Relaxed crystal structures

La3TmCu28O48 (Fm-3), relaxed in r2SCAN+U:
{"group": "Fm-3", "cell": {"a": 14.562}, "sites": [["La", "4a", 0, 0, 0], ["La", "8c", 0.25, 0.25, 0.25], ["Tm", "4b", 0.5, 0.5, 0.5], ["Cu", "24d", 0, 0.25, 0.25], ["Cu", "24e", 0.2524, 0, 0], ["Cu", "32f", 0.1251, 0.1251, 0.1251], ["Cu", "32f", 0.3756, 0.3756, 0.3756], ["O", "48h", 0, 0.0833, 0.349], ["O", "48h", 0, 0.0861, 0.1577], ["O", "96i", 0.0934, 0.2495, 0.3364]]}

La3Cu28ZrO48 (Fmm2), relaxed in r2SCAN+U:
{"group": "Fmm2", "cell": {"a": 14.535, "b": 14.557, "c": 14.586}, "sites": [["La", "4a", 0, 0, 0], ["La", "8b", 0.25, 0.25, 0.249], ["Cu", "4a", 0, 0, 0.2525], ["Cu", "4a", 0, 0, 0.7464], ["Cu", "8b", 0.25, 0.25, 0.4994], ["Cu", "8c", 0, 0.246, 0.4995], ["Cu", "8c", 0, 0.2495, 0.7492], ["Cu", "8d", 0.2462, 0, 0.4995], ["Cu", "8d", 0.2486, 0, 0.2492], ["Cu", "16e", 0.1244, 0.124, 0.6244], ["Cu", "16e", 0.1244, 0.1254, 0.3753], ["Cu", "16e", 0.1244, 0.1258, 0.1237], ["Cu", "16e", 0.1251, 0.1249, 0.8742], ["Zr", "4a", 0, 0, 0.4922], ["O", "8c", 0, 0.0816, 0.3571], ["O", "8c", 0, 0.0823, 0.649], ["O", "8c", 0, 0.086, 0.841], ["O", "8c", 0, 0.0868, 0.1544], ["O", "8d", 0.147, 0, 0.4173], ["O", "8d", 0.1467, 0, 0.5806], ["O", "8d", 0.159, 0, 0.0856], ["O", "8d", 0.1586, 0, 0.9137], ["O", "16e", 0.0819, 0.147, 0.5002], ["O", "16e", 0.0863, 0.1592, 0.9988], ["O", "16e", 0.0933, 0.2489, 0.6628], ["O", "16e", 0.0934, 0.2497, 0.3356], ["O", "16e", 0.1619, 0.0936, 0.2498], ["O", "16e", 0.1645, 0.0931, 0.7488], ["O", "16e", 0.2491, 0.1636, 0.5926], ["O", "16e", 0.2496, 0.1637, 0.4059]]}

La3Cu28GeO48 (Cm), relaxed in r2SCAN+U:
{"group": "Cm", "cell": {"a": 14.595, "b": 14.533, "c": 10.273, "beta": 134.51}, "sites": [["La", "2a", 0, 0, 0], ["La", "4b", 0.0055, 0.2529, 0.5035], ["Cu", "2a", 0.0052, 0, 0.502], ["Cu", "2a", 0.2474, 0, 0.4966], ["Cu", "2a", 0.247, 0, 0.9964], ["Cu", "2a", 0.5013, 0, 0.502], ["Cu", "2a", 0.7463, 0, 0.0003], ["Cu", "2a", 0.7541, 0, 0.5038], ["Cu", "4b", 0.0016, 0.1267, 0.2488], ["Cu", "4b", 0.0038, 0.1251, 0.7537], ["Cu", "4b", 0.2496, 0.3762, 0.7501], ["Cu", "4b", 0.2516, 0.1244, 0.2502], ["Cu", "4b", 0.2518, 0.2482, 0.9984], ["Cu", "4b", 0.2529, 0.1222, 0.7505], ["Cu", "4b", 0.2527, 0.2508, 0.5024], ["Cu", "4b", 0.2601, 0.3693, 0.2575], ["Cu", "4b", 0.4948, 0.1219, 0.2349], ["Cu", "4b", 0.4952, 0.1226, 0.7492], ["Cu", "4b", 0.4981, 0.2474, 0.9929], ["Ge", "2a", 0.5857, 0, 0.0981], ["O", "2a", 0.069, 0, 0.3075], ["O", "2a", 0.2427, 0, 0.3109], ["O", "2a", 0.2442, 0, 0.6704], ["O", "2a", 0.4242, 0, 0.6861], ["O", "2a", 0.5611, 0, 0.2635], ["O", "2a", 0.7536, 0, 0.3142], ["O", "2a", 0.7576, 0, 0.6907], ["O", "2a", 0.937, 0, 0.6978], ["O", "4b", 0.0732, 0.2521, 0.8162], ["O", "4b", 0.0795, 0.3589, 0.1499], ["O", "4b", 0.0861, 0.4076, 0.6757], ["O", "4b", 0.0882, 0.094, 0.6731], ["O", "4b", 0.0889, 0.1617, 0.1739], ["O", "4b", 0.1468, 0.4196, 0.0053], ["O", "4b", 0.156, 0.0865, 0.0013], ["O", "4b", 0.1565, 0.1654, 0.4984], ["O", "4b", 0.1575, 0.3405, 0.4943], ["O", "4b", 0.2422, 0.2498, 0.8094], ["O", "4b", 0.2621, 0.2479, 0.189], ["O", "4b", 0.3346, 0.0886, 0.9929], ["O", "4b", 0.3401, 0.4131, 0.0009], ["O", "4b", 0.345, 0.1631, 0.4999], ["O", "4b", 0.3483, 0.3354, 0.5036], ["O", "4b", 0.4041, 0.1631, 0.8098], ["O", "4b", 0.4151, 0.3451, 0.8304], ["O", "4b", 0.4176, 0.0927, 0.3284], ["O", "4b", 0.4194, 0.4045, 0.3305], ["O", "4b", 0.4314, 0.2479, 0.1831]]}

La3Cu28NbO48 (P1), relaxed in r2SCAN+U:
{"group": "P1", "cell": {"a": 10.298, "b": 10.295, "c": 10.345, "alpha": 59.78, "beta": 90.18, "gamma": 60.1}, "sites": [["Nb", "1a", -0.0111, 0.0153, 0.0243], ["La", "1a", 0.2502, 0.4982, 0.7514], ["La", "1a", 0.4992, 0.0005, 0.4974], ["La", "1a", 0.7481, 0.5031, 0.2512], ["Cu", "1a", -0.0002, 0.4982, 0.5009], ["Cu", "1a", 0.2469, -0.0004, 0.2472], ["Cu", "1a", 0.5025, -0.0004, 0.0013], ["Cu", "1a", 0.7559, 0.4882, 0.7557], ["Cu", "1a", 0.0023, 0.4964, 0.0018], ["Cu", "1a", 0.2495, -0.0034, 0.7516], ["Cu", "1a", 0.375, 0.25, 0.6249], ["Cu", "1a", 0.1241, 0.7515, 0.8721], ["Cu", "1a", 0.375, 0.7505, 0.6246], ["Cu", "1a", 0.1259, 0.2443, 0.8732], ["Cu", "1a", 0.8741, 0.7468, 0.6257], ["Cu", "1a", 0.6273, 0.2494, 0.8719], ["Cu", "1a", 0.3763, 0.2487, 0.1262], ["Cu", "1a", 0.1247, 0.7473, 0.3756], ["Cu", "1a", 0.4973, 0.5026, -0.0012], ["Cu", "1a", 0.7542, -0.0006, 0.7494], ["Cu", "1a", -0.0028, -0.0003, 0.5004], ["Cu", "1a", 0.2437, 0.5107, 0.2427], ["Cu", "1a", 0.4978, 0.5039, 0.4975], ["Cu", "1a", 0.7511, 0.0007, 0.2469], ["Cu", "1a", 0.8706, 0.2557, 0.127], ["Cu", "1a", 0.6272, 0.7481, 0.3764], ["Cu", "1a", 0.8785, 0.7516, 0.1201], ["Cu", "1a", 0.6201, 0.254, 0.3742], ["Cu", "1a", 0.3692, 0.7541, 0.1185], ["Cu", "1a", 0.125, 0.2498, 0.3774], ["Cu", "1a", 0.8785, 0.2427, 0.6282], ["Cu", "1a", 0.625, 0.7509, 0.8748], ["O", "1a", 0.2541, 0.1747, 0.5722], ["O", "1a", 0.0092, 0.6681, 0.8213], ["O", "1a", 0.7431, 0.8236, 0.4324], ["O", "1a", 0.4932, 0.3288, 0.6788], ["O", "1a", 0.9404, 0.8436, 0.2151], ["O", "1a", 0.1808, 0.32, 0.9954], ["O", "1a", 0.0685, 0.1552, 0.7716], ["O", "1a", 0.3174, 0.6764, 0.5043], ["O", "1a", 0.5726, 0.0003, 0.7456], ["O", "1a", 0.319, 0.5002, 0.9911], ["O", "1a", 0.4336, -0.0025, 0.2574], ["O", "1a", 0.1787, 0.5004, 0.5076], ["O", "1a", 0.2089, 0.0001, 0.0582], ["O", "1a", 0.4944, 0.4981, 0.8212], ["O", "1a", 0.7788, 0.0006, 0.9305], ["O", "1a", 0.0077, 0.4952, 0.6816], ["O", "1a", 0.9381, 0.2866, 0.9404], ["O", "1a", 0.1796, 0.8111, 0.6781], ["O", "1a", 0.0665, 0.7072, 0.0601], ["O", "1a", 0.3209, 0.1854, 0.8222], ["O", "1a", 0.2524, 0.32, 0.2531], ["O", "1a", 0.0042, 0.8131, 0.5051], ["O", "1a", 0.7449, 0.6787, 0.7468], ["O", "1a", 0.4976, 0.1857, 0.9937], ["O", "1a", 0.7772, 0.1659, 0.0577], ["O", "1a", 0.5011, 0.6788, 0.3153], ["O", "1a", 0.246, 0.8208, 0.9274], ["O", "1a", 0.9927, 0.3258, 0.1824], ["O", "1a", 0.4304, 0.8287, 0.7412], ["O", "1a", 0.6784, 0.3306, 0.493], ["O", "1a", 0.5682, 0.1757, 0.2583], ["O", "1a", 0.8224, 0.6723, 0.0068], ["O", "1a", 0.0548, 0.0019, 0.2246], ["O", "1a", 0.8223, 0.4944, 0.4961], ["O", "1a", 0.9324, -0.0027, 0.7501], ["O", "1a", 0.6777, 0.5022, 0.0083], ["O", "1a", 0.7406, -0.0006, 0.5705], ["O", "1a", 0.9913, 0.5038, 0.3189], ["O", "1a", 0.2581, 0.0015, 0.4308], ["O", "1a", 0.5039, 0.5032, 0.1784], ["O", "1a", 0.4239, 0.3214, 0.4262], ["O", "1a", 0.6846, 0.8137, 0.1794], ["O", "1a", 0.5747, 0.6756, 0.5746], ["O", "1a", 0.8163, 0.1892, 0.32], ["O", "1a", 0.7853, 0.278, 0.7818], ["O", "1a", 0.5063, 0.8145, 0.0086], ["O", "1a", 0.2225, 0.7136, 0.2223], ["O", "1a", 0.9921, 0.1865, 0.4928]]}

La3Cu28ScO48 (R3), relaxed in r2SCAN+U:
{"group": "R3", "cell": {"a": 10.287, "c": 25.199}, "sites": [["La", "3a", 0, 0, 0], ["La", "3a", 0, 0, 0.2499], ["La", "3a", 0, 0, 0.5], ["Cu", "3a", 0, 0, 0.1248], ["Cu", "3a", 0, 0, 0.375], ["Cu", "3a", 0, 0, 0.626], ["Cu", "3a", 0, 0, 0.8742], ["Cu", "9b", 0.0001, 0.5, 0.25], ["Cu", "9b", 0.0002, 0.5001, 0.6249], ["Cu", "9b", 0, 0.5001, 0.7499], ["Cu", "9b", 0.0028, 0.5014, 0.3751], ["Cu", "9b", 0.0043, 0.5021, 0.4988], ["Cu", "9b", 0.1668, 0.3336, 0.2082], ["Cu", "9b", 0.1678, 0.3355, 0.4579], ["Cu", "9b", 0.1686, 0.3373, 0.3342], ["Sc", "3a", 0, 0, 0.7519], ["O", "9b", 0.0093, 0.1629, 0.1684], ["O", "9b", 0.0103, 0.1551, 0.6723], ["O", "9b", 0.0105, 0.1612, 0.9187], ["O", "9b", 0.0113, 0.1629, 0.4191], ["O", "9b", 0.0445, 0.2537, 0.7722], ["O", "9b", 0.0458, 0.266, 0.0235], ["O", "9b", 0.0477, 0.2669, 0.5231], ["O", "9b", 0.0479, 0.2681, 0.2738], ["O", "9b", 0.1131, 0.7125, 0.143], ["O", "9b", 0.1129, 0.7147, 0.8925], ["O", "9b", 0.114, 0.7143, 0.6434], ["O", "9b", 0.1237, 0.7115, 0.3942], ["O", "9b", 0.1541, 0.1437, 0.827], ["O", "9b", 0.1612, 0.1506, 0.5812], ["O", "9b", 0.1631, 0.1516, 0.0807], ["O", "9b", 0.1628, 0.1533, 0.3313]]}

La3LuCu28O48 (Fm-3), relaxed in r2SCAN+U:
{"group": "Fm-3", "cell": {"a": 14.564}, "sites": [["La", "4a", 0, 0, 0], ["La", "8c", 0.25, 0.25, 0.25], ["Lu", "4b", 0.5, 0.5, 0.5], ["Cu", "24d", 0, 0.25, 0.25], ["Cu", "24e", 0.2523, 0, 0], ["Cu", "32f", 0.1251, 0.1251, 0.1251], ["Cu", "32f", 0.3756, 0.3756, 0.3756], ["O", "48h", 0, 0.0833, 0.3489], ["O", "48h", 0, 0.0861, 0.1577], ["O", "96i", 0.0934, 0.2495, 0.3364]]}

La3YCu28O48 (Fm-3), relaxed in r2SCAN+U:
{"group": "Fm-3", "cell": {"a": 14.572}, "sites": [["La", "4a", 0, 0, 0], ["La", "8c", 0.25, 0.25, 0.25], ["Y", "4b", 0.5, 0.5, 0.5], ["Cu", "24d", 0, 0.25, 0.25], ["Cu", "24e", 0.2518, 0, 0], ["Cu", "32f", 0.125, 0.125, 0.125], ["Cu", "32f", 0.3755, 0.3755, 0.3755], ["O", "48h", 0, 0.0839, 0.3478], ["O", "48h", 0, 0.0861, 0.1574], ["O", "96i", 0.0935, 0.2496, 0.3363]]}

La3Cu28TiO48 (P1), relaxed in r2SCAN+U:
{"group": "P1", "cell": {"a": 10.287, "b": 10.273, "c": 10.346, "alpha": 59.94, "beta": 89.87, "gamma": 59.91}, "sites": [["Ti", "1a", 0.0188, -0.0295, 0.064], ["La", "1a", 0.2513, 0.4952, 0.7576], ["La", "1a", 0.4987, 0.0001, 0.4994], ["La", "1a", 0.7493, 0.5007, 0.2507], ["Cu", "1a", -0.0002, 0.4966, 0.503], ["Cu", "1a", 0.2475, -0.0014, 0.2499], ["Cu", "1a", 0.501, -0.0003, 0.0006], ["Cu", "1a", 0.7497, 0.4943, 0.7502], ["Cu", "1a", 0.0015, 0.4954, 0.0028], ["Cu", "1a", 0.2468, 0.0025, 0.7489], ["Cu", "1a", 0.3755, 0.2477, 0.6275], ["Cu", "1a", 0.1201, 0.7583, 0.8746], ["Cu", "1a", 0.3752, 0.75, 0.628], ["Cu", "1a", 0.1199, 0.244, 0.8737], ["Cu", "1a", 0.8746, 0.7473, 0.6289], ["Cu", "1a", 0.631, 0.2461, 0.873], ["Cu", "1a", 0.3758, 0.249, 0.1253], ["Cu", "1a", 0.1273, 0.7406, 0.3894], ["Cu", "1a", 0.498, 0.5008, 0.0006], ["Cu", "1a", 0.7512, 0.0006, 0.7482], ["Cu", "1a", -0.0014, -0.0005, 0.5037], ["Cu", "1a", 0.2444, 0.5099, 0.247], ["Cu", "1a", 0.5001, 0.5014, 0.5012], ["Cu", "1a", 0.7551, -0.0021, 0.2479], ["Cu", "1a", 0.873, 0.25, 0.1239], ["Cu", "1a", 0.6253, 0.7524, 0.3731], ["Cu", "1a", 0.8752, 0.7538, 0.1206], ["Cu", "1a", 0.6233, 0.2512, 0.3737], ["Cu", "1a", 0.3698, 0.7543, 0.1203], ["Cu", "1a", 0.1249, 0.25, 0.3766], ["Cu", "1a", 0.8744, 0.2481, 0.6266], ["Cu", "1a", 0.6254, 0.7486, 0.8764], ["O", "1a", 0.2594, 0.1709, 0.57], ["O", "1a", 0.0088, 0.6692, 0.8253], ["O", "1a", 0.7469, 0.8267, 0.4283], ["O", "1a", 0.493, 0.3261, 0.6808], ["O", "1a", 0.9398, 0.8309, 0.2344], ["O", "1a", 0.1794, 0.3194, 0.996], ["O", "1a", 0.0669, 0.182, 0.7445], ["O", "1a", 0.3202, 0.6722, 0.5117], ["O", "1a", 0.5711, -0.0014, 0.7462], ["O", "1a", 0.3169, 0.5037, 0.9934], ["O", "1a", 0.4321, -0.0001, 0.2577], ["O", "1a", 0.1806, 0.495, 0.5144], ["O", "1a", 0.2099, -0.0011, 0.0626], ["O", "1a", 0.4946, 0.4957, 0.8243], ["O", "1a", 0.7716, 0.0003, 0.9274], ["O", "1a", 0.005, 0.4973, 0.683], ["O", "1a", 0.9306, 0.2844, 0.9334], ["O", "1a", 0.1798, 0.8129, 0.6828], ["O", "1a", 0.0644, 0.7196, 0.0653], ["O", "1a", 0.3192, 0.1846, 0.8242], ["O", "1a", 0.2522, 0.3222, 0.2519], ["O", "1a", 0.0079, 0.8091, 0.5145], ["O", "1a", 0.7462, 0.679, 0.7486], ["O", "1a", 0.4971, 0.1851, 0.9932], ["O", "1a", 0.7818, 0.1519, 0.0653], ["O", "1a", 0.5021, 0.6781, 0.3179], ["O", "1a", 0.2277, 0.842, 0.9282], ["O", "1a", 0.9933, 0.3227, 0.1812], ["O", "1a", 0.4302, 0.8247, 0.7473], ["O", "1a", 0.6777, 0.33, 0.49], ["O", "1a", 0.5738, 0.1736, 0.2526], ["O", "1a", 0.8225, 0.6706, 0.0096], ["O", "1a", 0.0608, -0.0073, 0.2356], ["O", "1a", 0.8187, 0.5003, 0.4909], ["O", "1a", 0.9268, 0.0029, 0.7427], ["O", "1a", 0.6801, 0.4974, 0.0092], ["O", "1a", 0.738, 0.0004, 0.5693], ["O", "1a", 0.9927, 0.5032, 0.3197], ["O", "1a", 0.2579, 0.0005, 0.4332], ["O", "1a", 0.5037, 0.5032, 0.1786], ["O", "1a", 0.4251, 0.3188, 0.4268], ["O", "1a", 0.682, 0.8141, 0.1781], ["O", "1a", 0.5705, 0.6891, 0.5701], ["O", "1a", 0.8203, 0.1852, 0.3209], ["O", "1a", 0.7474, 0.3213, 0.7447], ["O", "1a", 0.5058, 0.813, 0.009], ["O", "1a", 0.2276, 0.7067, 0.2358], ["O", "1a", 0.9909, 0.1892, 0.4914]]}

La3Cu28SiO48 (P1), relaxed in r2SCAN+U:
{"group": "P1", "cell": {"a": 10.197, "b": 10.368, "c": 10.477, "alpha": 58.84, "beta": 89.61, "gamma": 60.59}, "sites": [["Si", "1a", -0.0202, 0.0513, 0.0778], ["La", "1a", 0.2496, 0.4935, 0.7554], ["La", "1a", 0.5035, -0.0041, 0.4998], ["La", "1a", 0.7413, 0.5152, 0.2508], ["Cu", "1a", -0.0015, 0.4987, 0.5023], ["Cu", "1a", 0.2438, 0.0205, 0.248], ["Cu", "1a", 0.5012, 0.0009, 0], ["Cu", "1a", 0.7466, 0.4967, 0.7499], ["Cu", "1a", 0.0022, 0.497, 0.005], ["Cu", "1a", 0.2527, -0.0026, 0.7437], ["Cu", "1a", 0.3753, 0.2468, 0.6278], ["Cu", "1a", 0.1222, 0.7514, 0.8757], ["Cu", "1a", 0.375, 0.7496, 0.6273], ["Cu", "1a", 0.1144, 0.2361, 0.8718], ["Cu", "1a", 0.8771, 0.7459, 0.6261], ["Cu", "1a", 0.6291, 0.2484, 0.8682], ["Cu", "1a", 0.3786, 0.245, 0.1251], ["Cu", "1a", 0.1351, 0.7409, 0.3797], ["Cu", "1a", 0.4942, 0.5048, -0.0017], ["Cu", "1a", 0.7496, -0.0005, 0.7458], ["Cu", "1a", -0.0021, -0.0002, 0.5036], ["Cu", "1a", 0.2552, 0.4874, 0.2553], ["Cu", "1a", 0.4963, 0.5064, 0.4973], ["Cu", "1a", 0.7587, 0.0017, 0.2438], ["Cu", "1a", 0.861, 0.2757, 0.133], ["Cu", "1a", 0.6261, 0.7536, 0.371], ["Cu", "1a", 0.8846, 0.7602, 0.1119], ["Cu", "1a", 0.6234, 0.2508, 0.3768], ["Cu", "1a", 0.352, 0.7531, 0.1159], ["Cu", "1a", 0.125, 0.2521, 0.3807], ["Cu", "1a", 0.8754, 0.2435, 0.6299], ["Cu", "1a", 0.6224, 0.7548, 0.8749], ["O", "1a", 0.2626, 0.1712, 0.5679], ["O", "1a", 0.0128, 0.6626, 0.8224], ["O", "1a", 0.7551, 0.8235, 0.4236], ["O", "1a", 0.4896, 0.3297, 0.6785], ["O", "1a", 0.9556, 0.8654, 0.1948], ["O", "1a", 0.1762, 0.3048, 1.0076], ["O", "1a", 0.0723, 0.1827, 0.7321], ["O", "1a", 0.3199, 0.6732, 0.5116], ["O", "1a", 0.5677, 0.0005, 0.7395], ["O", "1a", 0.3185, 0.4959, 0.9901], ["O", "1a", 0.436, -0.0018, 0.259], ["O", "1a", 0.1798, 0.4975, 0.5142], ["O", "1a", 0.1545, -0.0095, 0.0405], ["O", "1a", 0.4964, 0.4971, 0.8234], ["O", "1a", 0.7508, 0.0046, 0.9183], ["O", "1a", 0.0036, 0.4944, 0.6838], ["O", "1a", 0.9254, 0.2861, 0.9416], ["O", "1a", 0.1784, 0.8091, 0.6809], ["O", "1a", 0.0817, 0.6707, 0.0722], ["O", "1a", 0.3159, 0.1835, 0.8264], ["O", "1a", 0.2617, 0.305, 0.2584], ["O", "1a", 0.0067, 0.8142, 0.5042], ["O", "1a", 0.7463, 0.6781, 0.7488], ["O", "1a", 0.4954, 0.1874, 0.9903], ["O", "1a", 0.7749, 0.1729, 0.0633], ["O", "1a", 0.4941, 0.6883, 0.3123], ["O", "1a", 0.2597, 0.8089, 0.9188], ["O", "1a", 0.9877, 0.3373, 0.1873], ["O", "1a", 0.434, 0.8265, 0.7399], ["O", "1a", 0.6744, 0.3345, 0.4895], ["O", "1a", 0.5782, 0.1706, 0.2533], ["O", "1a", 0.8218, 0.6784, 0.0047], ["O", "1a", 0.0556, 0.0187, 0.2426], ["O", "1a", 0.8167, 0.5013, 0.4898], ["O", "1a", 0.9287, -0.003, 0.7482], ["O", "1a", 0.6716, 0.5122, 0.0091], ["O", "1a", 0.7448, -0.0037, 0.5698], ["O", "1a", 0.9933, 0.5099, 0.3194], ["O", "1a", 0.2583, 0.0025, 0.4392], ["O", "1a", 0.5016, 0.5009, 0.1797], ["O", "1a", 0.4332, 0.2997, 0.4353], ["O", "1a", 0.686, 0.8191, 0.1757], ["O", "1a", 0.5717, 0.6882, 0.5685], ["O", "1a", 0.8151, 0.1946, 0.3257], ["O", "1a", 0.7505, 0.3201, 0.7461], ["O", "1a", 0.4999, 0.8182, 0.0101], ["O", "1a", 0.2638, 0.652, 0.2688], ["O", "1a", 0.9907, 0.1876, 0.4953]]}
